Relaxed surfaces of ThZr5Ge2O16 (P-42m)

Miller indices refer to the conventional cell with roughly a = 5.1 Å, c = 10.8 Å. A slab's termination, or an adsorbate's site, needn't be the most stable one. Unless it was free, the lattice is the bulk crystal's, which may come from another functional.

A (001) slab (2 Ge, 16 O, 1 Th and 5 Zr atoms), relaxed in r2SCAN with the first 8 atoms held:
24
Lattice="5.0694 0 0 0 5.0694 0 0 0 25.5703" pbc="T T F"
Ge 0 0 11.332
Zr 2.535 2.535 11.332
O 3.986 1.083 12.241
O 1.083 3.986 12.241
O 1.54 1.54 13.021
O 3.53 3.53 13.021
Zr 2.535 0 13.939
Zr 0 2.535 13.939
O 1.172 1.172 7.799
O 3.897 3.897 7.799
Zr 2.535 0 8.73
Zr 0 2.535 8.73
O 3.545 1.524 9.6
O 1.524 3.545 9.6
O 1.091 1.091 10.449
O 3.979 3.979 10.449
O 4.059 1.011 14.849
O 1.011 4.059 14.849
O 1.479 1.479 15.72
O 3.591 3.591 15.72
Th 0 0 16.742
Ge 2.535 2.535 16.707
O 3.589 1.481 17.612
O 1.481 3.589 17.612

A (110) slab (6 Ge, 48 O, 3 Th and 15 Zr atoms), relaxed in r2SCAN:
72
Lattice="7.1693 0 0 0 10.8316 0 0 0 26.3739" pbc="T T F"
O 3.423 1.128 7.668
O 0.032 6.661 8.093
O 7.114 10.292 8.129
O 3.64 4.558 8.281
Zr 2.832 2.777 8.514
Zr 0.06 8.437 8.882
Th 3.635 10.555 9.352
O 1.333 3.709 9.51
O 2.029 8.868 9.504
O 5.226 8.872 9.548
Ge 7.145 0.33 9.675
O 1.52 1.128 9.707
O 5.888 3.777 9.653
Zr 7.168 5.375 9.659
Ge 3.639 5.486 9.779
O 5.565 0.996 9.933
O 2.091 6.264 10
O 5.171 6.286 10.001
O 3.495 2.146 10.366
O 0.047 7.326 10.786
O 0.081 9.899 10.966
Zr 5.342 2.836 11.227
O 3.628 4.438 11.239
Zr 1.69 2.85 11.39
Zr 1.93 8.012 11.426
Zr 5.345 8.012 11.413
O 0.191 4.526 11.683
O 3.555 9.766 11.65
O 7.152 1.902 11.755
O 3.648 7.098 11.906
Th 7.139 0.006 13.187
O 2.18 0.999 13.187
O 4.928 0.955 13.187
O 2.233 3.656 13.187
O 5.127 3.705 13.187
Zr 3.709 5.292 13.187
Ge 0.101 5.417 13.187
O 1.552 6.416 13.187
O 5.779 6.366 13.187
O 1.484 8.991 13.187
O 5.696 8.992 13.187
Ge 3.552 10.709 13.187
O 3.648 7.098 14.468
O 7.152 1.902 14.619
O 0.191 4.526 14.69
O 3.555 9.766 14.724
Zr 1.93 8.012 14.948
Zr 1.69 2.85 14.984
Zr 5.345 8.012 14.961
Zr 5.342 2.836 15.146
O 3.628 4.438 15.135
O 0.081 9.899 15.408
O 0.047 7.326 15.588
O 3.495 2.146 16.008
O 5.565 0.996 16.441
O 2.091 6.264 16.373
O 5.171 6.286 16.373
Ge 3.639 5.486 16.595
Ge 7.145 0.33 16.699
O 1.52 1.128 16.666
O 5.888 3.777 16.721
Zr 7.168 5.375 16.714
O 5.226 8.872 16.826
O 1.333 3.709 16.864
O 2.029 8.868 16.87
Th 3.635 10.555 17.022
Zr 0.06 8.437 17.491
Zr 2.832 2.777 17.86
O 3.64 4.558 18.093
O 7.114 10.292 18.245
O 0.032 6.661 18.281
O 3.423 1.128 18.706

A (112) slab (8 Ge, 64 O, 4 Th and 20 Zr atoms), relaxed in r2SCAN with the first 41 atoms held:
96
Lattice="7.1693 0 0 0 12.9893 0 0 0 26.8521" pbc="T T F"
O 3.585 7.828 11.116
O 0 0.766 11.603
O 0 7.459 11.674
Zr 1.792 1.744 11.789
Zr 5.377 1.744 11.789
Th 0 5.075 11.844
Ge 3.585 5.075 11.844
Zr 0 11.57 11.844
Ge 3.585 11.57 11.844
Zr 1.792 8.407 11.9
Zr 5.377 8.407 11.9
O 2.053 12.328 12.346
O 5.116 12.328 12.346
O 2.132 5.919 12.403
O 5.037 5.919 12.403
O 3.585 3.43 12.497
O 3.585 9.966 12.62
O 0 3.054 13.064
O 0 9.679 13.054
O 2.127 1.518 13.788
O 5.042 1.518 13.788
O 2.177 8.183 13.901
O 4.992 8.183 13.901
O 0 12.202 13.95
O 0 5.85 14.105
O 3.585 11.777 14.592
O 3.585 5.48 14.663
Ge 0 3.097 14.833
Th 3.585 3.097 14.833
Ge 0 9.592 14.833
Zr 3.585 9.592 14.833
Zr 1.792 12.755 14.778
Zr 5.377 12.755 14.778
Zr 1.792 6.428 14.889
Zr 5.377 6.428 14.889
O 1.532 10.35 15.335
O 5.637 10.35 15.335
O 1.452 3.941 15.392
O 5.717 3.941 15.392
O 0 1.451 15.486
O 0 7.988 15.609
O 2.135 5.451 7.852
O 5.044 5.453 7.862
O 2.185 12.215 8.001
O 4.981 12.215 7.998
O 0.001 3.19 8.129
O 7.168 9.909 8.094
O 3.584 2.643 8.345
O 3.585 9.473 8.308
Th 3.586 6.915 8.63
Zr 3.584 0.4 8.849
Zr 1.809 3.759 8.778
Zr 5.361 3.754 8.777
Zr 1.788 10.465 8.84
Zr 5.38 10.467 8.84
Ge 0.001 0.628 9.41
Ge 0.001 7.217 9.431
O 1.528 7.962 9.42
O 5.642 7.959 9.425
O 1.551 1.334 9.468
O 5.619 1.335 9.464
O 0.01 5.511 9.57
O 7.167 11.927 9.724
O 3.579 5.033 10.079
O 3.586 11.566 10.09
O 1.463 3.51 10.827
O 5.704 3.514 10.825
O 1.395 10.147 10.91
O 5.773 10.146 10.91
O 3.584 1.165 10.981
O 3.871 1.067 16.1
O 3.46 7.715 16.07
O 6.008 12.452 16.72
O 1.655 12.564 16.734
O 5.649 6.204 16.817
O 1.281 6.167 16.855
O 3.51 10.282 16.896
O 3.723 3.915 17.118
Zr 5.235 10.842 17.643
O 6.998 9.755 17.659
Zr 1.58 10.74 17.729
Zr 2.015 4.578 17.79
Zr 6.975 7.556 17.803
Th 0.257 0.98 17.941
Ge 3.884 1.053 17.908
O 0.249 3.503 17.869
Zr 5.664 4.466 17.875
Ge 3.426 7.667 17.883
O 4.974 8.447 18.305
O 1.903 8.512 18.299
O 2.374 1.833 18.395
O 5.294 2.054 18.372
O 3.294 6.033 18.6
O 4.13 12.384 18.553
O 6.709 5.893 18.966
O 0.629 11.972 18.962

A (103) slab (8 Ge, 64 O, 4 Th and 20 Zr atoms), relaxed in r2SCAN with the first 36 atoms held:
96
Lattice="5.0694 0 0 0 18.6713 0 0 0 27.1296" pbc="T T F"
O 3.53 11.659 11.462
O 4.039 14.758 11.506
O 1.031 2.413 11.65
Zr 0 13.003 11.633
O 1.54 5.57 11.652
Zr 2.535 3.784 11.797
O 3.986 9.071 12.349
O 1.508 18.512 12.4
Zr 2.535 7.361 12.45
O 1.508 14.881 12.5
Th 0 16.696 12.45
O 3.986 5.651 12.552
Zr 2.535 10.938 13.103
O 1.54 9.151 13.249
Zr 0 1.719 13.267
O 1.031 12.308 13.251
O 3.53 3.062 13.438
O 4.039 18.635 13.395
O 3.562 13.208 13.692
O 1.083 3.887 13.808
Ge 0 5.296 13.921
Ge 2.535 14.632 13.921
O 1.083 6.706 14.033
O 3.562 16.056 14.149
O 3.53 7.53 14.403
O 4.039 10.629 14.447
O 1.54 1.441 14.592
Zr 0 8.873 14.574
O 1.031 16.955 14.59
Zr 2.535 18.326 14.738
O 3.986 4.941 15.289
O 1.508 14.383 15.341
Zr 2.535 3.232 15.391
O 1.508 10.752 15.441
Th 0 12.567 15.391
O 3.986 1.522 15.493
O 3.476 3.067 7.834
O 1.457 12.225 7.879
O 4.482 0.198 8.125
O 3.347 6.07 8.185
O 0.989 15.145 8.292
O 1.775 9.682 8.498
Ge 0.507 13.494 8.535
Ge 2.83 4.478 8.578
O 3.534 15.963 8.6
O 0.833 6.802 8.699
Zr 5.045 17.165 8.867
Zr 2.441 7.898 8.987
Th 5.002 2.053 9.211
O 4.027 13.05 9.242
O 1.248 4.121 9.286
Zr 2.502 11.277 9.419
O 1.472 0.36 9.6
O 3.958 9.671 9.593
Zr 2.569 15.169 10.07
O 3.796 4.253 10.191
Zr 0.053 5.957 10.245
O 1.456 13.356 10.196
O 1.181 16.555 10.446
O 3.534 7.201 10.586
O 3.744 17.578 10.681
O 1.128 8.072 10.863
Ge 2.515 0.194 10.981
Ge 5.029 9.436 10.95
O 1.07 10.848 11.019
O 3.559 1.643 11.077
O 1.527 4.919 16.14
Zr 2.519 6.737 16.128
O 1.004 8.189 16.203
Zr 0.027 16.205 16.178
O 3.529 17.551 16.365
O 4.006 14.467 16.485
O 3.514 8.871 16.692
O 1.037 18.392 16.679
Ge 2.486 10.297 16.833
Ge 4.984 1.075 16.873
O 1.111 2.418 16.999
O 3.751 11.539 17.102
O 3.513 3.431 17.456
Zr 0.146 4.771 17.626
O 3.878 6.357 17.598
O 1.245 15.991 17.705
O 1.108 12.935 17.751
Zr 2.665 14.389 18.013
O 3.865 0.824 18.188
O 1.297 6.488 18.187
O 1.384 10.184 18.171
Zr 2.484 17.733 18.221
Th 0.013 8.255 18.346
Zr 2.26 2.388 18.733
Zr 4.842 11.774 18.843
O 3.44 16.135 18.841
O 0.969 3.809 19.217
O 1.655 0.587 19.3
O 3.599 13.213 19.343
O 4.309 10.011 19.556
